Relaxed structures: F-43m GaSb(110) on Fm-3m BaSe(100)

5 cells of GaSb(110) on 6 of BaSe(100), with [1-11] along [01-3]; the film is strained by +2.6% and −3.2% in the plane and −0.3% along its normal. The learned potential PET-MAD placed the film on the substrate, for up to three pairs of terminations. DFT then relaxed up to 6 Å on each side of the interface, with the rest of the substrate held and the rest of the film rigid, and the same atoms of each slab alone.

The interface (36 Ba, 55 Ga, 55 Sb and 36 Se atoms), relaxed in r2SCAN+rVV10:
182
Lattice="4.6734 9.3468 0 -9.3468 9.3468 0 0 0 56" pbc="T T F"
Se 0.002 0.005 7.132
Se -4.672 4.679 7.132
Se 0.002 4.679 7.132
Se -4.672 9.352 7.132
Se 0.002 9.352 7.132
Se -4.672 14.026 7.132
Ba -2.334 2.341 7.155
Ba -7.008 7.014 7.155
Ba -2.334 7.014 7.155
Ba 2.339 7.014 7.155
Ba -7.008 11.687 7.155
Ba -2.334 11.687 7.155
Ba 0.003 0.005 10.384
Se -2.335 2.343 10.39
Ba -4.67 4.679 10.384
Ba 0.003 4.679 10.384
Se -7.008 7.017 10.39
Se -2.335 7.017 10.39
Se 2.338 7.017 10.39
Ba -4.67 9.352 10.384
Ba 0.003 9.352 10.384
Se -7.008 11.69 10.39
Se -2.335 11.69 10.39
Ba -4.67 14.026 10.384
Se 0 0 13.705
Ba -2.337 2.337 13.705
Se -4.673 4.673 13.705
Se 0 4.673 13.705
Ba -7.01 7.01 13.705
Ba -2.337 7.01 13.705
Ba 2.337 7.01 13.705
Se -4.673 9.347 13.705
Se 0 9.347 13.705
Ba -7.01 11.684 13.705
Ba -2.337 11.684 13.705
Se -4.673 14.02 13.705
Ba 0 0 17.009
Se -2.337 2.337 17.009
Ba -4.673 4.673 17.009
Ba 0 4.673 17.009
Se -7.01 7.01 17.009
Se -2.337 7.01 17.009
Se 2.337 7.01 17.009
Ba -4.673 9.347 17.009
Ba 0 9.347 17.009
Se -7.01 11.684 17.009
Se -2.337 11.684 17.009
Ba -4.673 14.02 17.009
Ba 2.332 11.681 20.245
Se -4.648 4.652 20.312
Se -0.053 4.651 20.32
Ba -2.342 7.038 20.3
Ba 2.352 6.992 20.286
Se -4.701 9.349 20.321
Ba -7.016 11.688 20.322
Ba -2.331 11.663 20.316
Se -4.653 14.003 20.337
Ba -2.358 16.36 20.344
Se 0.054 9.363 20.402
Se 4.637 9.378 20.384
Se 2.348 6.935 23.437
Se -2.42 7.053 23.479
Se -2.227 11.613 23.511
Se -7.047 11.727 23.531
Ba -4.73 4.749 23.577
Ba 0.028 4.713 23.578
Ba -4.714 9.385 23.606
Se -2.379 16.34 23.621
Ba -0.031 9.213 23.735
Ba -4.654 13.941 23.653
Ba -4.65 18.647 23.739
Se -2.235 2.387 24.536
Ga -2.244 3.383 26.841
Sb -1.01 5.79 26.831
Sb 2.742 7.69 26.846
Sb -3.877 11.434 26.843
Sb -7.55 9.507 26.906
Sb -0.137 13.335 26.982
Ga 1.456 5.544 27.584
Ga -1.393 11.165 27.565
Ga -5.093 9.289 27.668
Ga -4.151 16.728 27.655
Sb -1.458 1.967 29.047
Ga -1.586 6.959 29.144
Ga 2.189 8.901 29.167
Sb -0.437 9.337 29.197
Ga -8.241 10.766 29.155
Ga -4.451 12.561 29.209
Sb -4.174 7.484 29.288
Sb -7.014 13.097 29.264
Ga -0.689 14.487 29.256
Sb -3.278 14.922 29.304
Ga -2.081 3.251 31.308
Sb -7.516 9.406 31.342
Ga 1.624 5.174 31.398
Sb -0.96 5.637 31.361
Sb 2.775 7.537 31.371
Ga -4.928 8.908 31.405
Ga -1.154 10.746 31.363
Sb -3.737 11.243 31.385
Sb 0.009 13.108 31.392
Ga -3.997 16.386 31.406
Sb -1.415 1.902 33.525
Ga -1.636 7.021 33.525
Sb -4.219 7.51 33.525
Ga 2.103 8.89 33.525
Sb -0.481 9.379 33.525
Ga -8.179 10.76 33.525
Ga -4.44 12.629 33.525
Sb -7.024 13.118 33.525
Ga -0.701 14.498 33.525
Sb -3.285 14.987 33.525
Ga -2.103 3.282 35.678
Ga 1.635 5.152 35.678
Sb -0.948 5.64 35.678
Sb 2.791 7.51 35.678
Ga -4.907 8.89 35.678
Sb -7.491 9.379 35.678
Ga -1.169 10.76 35.678
Sb -3.752 11.248 35.678
Sb -0.013 13.118 35.678
Ga -3.973 16.368 35.678
Sb -1.415 1.902 37.831
Ga -1.636 7.021 37.83
Sb -4.219 7.51 37.831
Ga 2.103 8.89 37.83
Sb -0.481 9.379 37.831
Ga -8.179 10.76 37.83
Ga -4.44 12.629 37.83
Sb -7.024 13.118 37.831
Ga -0.701 14.498 37.83
Sb -3.285 14.987 37.831
Ga -2.103 3.282 39.983
Ga 1.635 5.152 39.983
Sb -0.948 5.64 39.984
Sb 2.791 7.51 39.984
Ga -4.907 8.89 39.983
Sb -7.491 9.379 39.984
Ga -1.169 10.76 39.983
Sb -3.752 11.248 39.984
Sb -0.013 13.118 39.984
Ga -3.973 16.368 39.983
Sb -1.415 1.902 42.136
Ga -1.636 7.021 42.136
Sb -4.219 7.51 42.136
Ga 2.103 8.89 42.136
Sb -0.481 9.379 42.136
Ga -8.179 10.76 42.136
Ga -4.44 12.629 42.136
Sb -7.024 13.118 42.136
Ga -0.701 14.498 42.136
Sb -3.285 14.987 42.136
Ga -2.107 3.293 44.273
Ga 1.632 5.162 44.273
Sb -0.957 5.661 44.309
Sb 2.782 7.531 44.309
Ga -4.911 8.901 44.273
Sb -7.499 9.4 44.309
Ga -1.172 10.77 44.273
Sb -3.76 11.269 44.309
Sb -0.022 13.139 44.309
Ga -3.976 16.378 44.273
Sb -1.408 1.893 46.413
Sb -4.212 7.502 46.413
Sb -0.473 9.371 46.413
Sb -7.016 13.11 46.413
Sb -3.277 14.979 46.413
Ga -1.62 6.999 46.538
Ga 2.118 8.868 46.538
Ga -8.163 10.737 46.538
Ga -4.425 12.607 46.538
Ga -0.686 14.476 46.538
Ga -2.321 3.701 48.06
Ga 1.418 5.57 48.06
Ga -5.125 9.309 48.06
Ga -1.386 11.178 48.06
Ga -4.19 16.786 48.06
Sb -1.045 5.822 48.862
Sb 2.694 7.691 48.862
Sb -7.588 9.56 48.862
Sb -3.849 11.43 48.862
Sb -0.11 13.299 48.862

The strained slab of F-43m GaSb(110) alone (55 Ga and 55 Sb atoms), relaxed in r2SCAN+rVV10:
110
Lattice="4.6734 9.3468 0 -9.3468 9.3468 0 0 0 35.84" pbc="T T F"
Sb -1.045 5.814 6.898
Sb 2.694 7.684 6.898
Sb -7.588 9.553 6.898
Sb -3.849 11.422 6.898
Sb -0.11 13.292 6.898
Ga -2.32 3.69 7.687
Ga 1.419 5.559 7.687
Ga -5.124 9.298 7.687
Ga -1.385 11.168 7.687
Ga -4.189 16.776 7.687
Ga -1.628 6.99 9.226
Ga 2.111 8.859 9.226
Ga -8.171 10.728 9.226
Ga -4.432 12.598 9.226
Ga -0.694 14.467 9.226
Sb -1.409 1.879 9.339
Sb -4.214 7.487 9.339
Sb -0.475 9.357 9.339
Sb -7.018 13.095 9.339
Sb -3.279 14.965 9.339
Sb -0.961 5.656 11.441
Sb 2.778 7.525 11.441
Sb -7.504 9.395 11.441
Sb -3.765 11.264 11.441
Sb -0.026 13.134 11.441
Ga -2.115 3.291 11.481
Ga 1.623 5.16 11.482
Ga -4.92 8.899 11.482
Ga -1.181 10.769 11.482
Ga -3.985 16.377 11.481
Sb -1.421 1.898 13.615
Ga -1.641 7.018 13.614
Sb -4.225 7.507 13.615
Ga 2.098 8.887 13.614
Sb -0.486 9.376 13.615
Ga -8.184 10.757 13.614
Ga -4.445 12.626 13.614
Sb -7.029 13.115 13.615
Ga -0.707 14.495 13.614
Sb -3.29 14.984 13.615
Ga -2.109 3.279 15.767
Ga 1.63 5.149 15.767
Sb -0.953 5.637 15.767
Sb 2.785 7.507 15.767
Ga -4.913 8.887 15.767
Sb -7.496 9.376 15.767
Ga -1.174 10.757 15.767
Sb -3.757 11.245 15.767
Sb -0.019 13.115 15.767
Ga -3.978 16.365 15.767
Sb -1.421 1.898 17.92
Ga -1.641 7.018 17.92
Sb -4.225 7.507 17.92
Ga 2.098 8.887 17.92
Sb -0.486 9.376 17.92
Ga -8.184 10.757 17.92
Ga -4.445 12.626 17.92
Sb -7.029 13.115 17.92
Ga -0.707 14.495 17.92
Sb -3.29 14.984 17.92
Ga -2.109 3.279 20.073
Ga 1.63 5.149 20.073
Sb -0.953 5.637 20.073
Sb 2.785 7.507 20.073
Ga -4.913 8.887 20.073
Sb -7.496 9.376 20.073
Ga -1.174 10.757 20.073
Sb -3.757 11.245 20.073
Sb -0.019 13.115 20.073
Ga -3.978 16.365 20.073
Sb -1.421 1.898 22.226
Ga -1.641 7.018 22.225
Sb -4.225 7.507 22.226
Ga 2.098 8.887 22.225
Sb -0.486 9.376 22.226
Ga -8.184 10.757 22.225
Ga -4.445 12.626 22.225
Sb -7.029 13.115 22.226
Ga -0.707 14.495 22.225
Sb -3.29 14.984 22.226
Ga -2.112 3.29 24.362
Ga 1.627 5.159 24.362
Sb -0.962 5.658 24.399
Sb 2.777 7.528 24.399
Ga -4.916 8.898 24.362
Sb -7.504 9.397 24.399
Ga -1.177 10.767 24.362
Sb -3.766 11.266 24.399
Sb -0.027 13.136 24.399
Ga -3.982 16.375 24.362
Sb -1.413 1.89 26.503
Sb -4.217 7.498 26.503
Sb -0.478 9.368 26.503
Sb -7.021 13.107 26.503
Sb -3.282 14.976 26.503
Ga -1.626 6.995 26.627
Ga 2.113 8.865 26.627
Ga -8.168 10.734 26.627
Ga -4.43 12.604 26.627
Ga -0.691 14.473 26.627
Ga -2.326 3.697 28.15
Ga 1.413 5.567 28.15
Ga -5.13 9.306 28.15
Ga -1.392 11.175 28.15
Ga -4.196 16.783 28.15
Sb -1.05 5.819 28.951
Sb 2.688 7.688 28.951
Sb -7.593 9.557 28.951
Sb -3.854 11.427 28.951
Sb -0.116 13.296 28.951
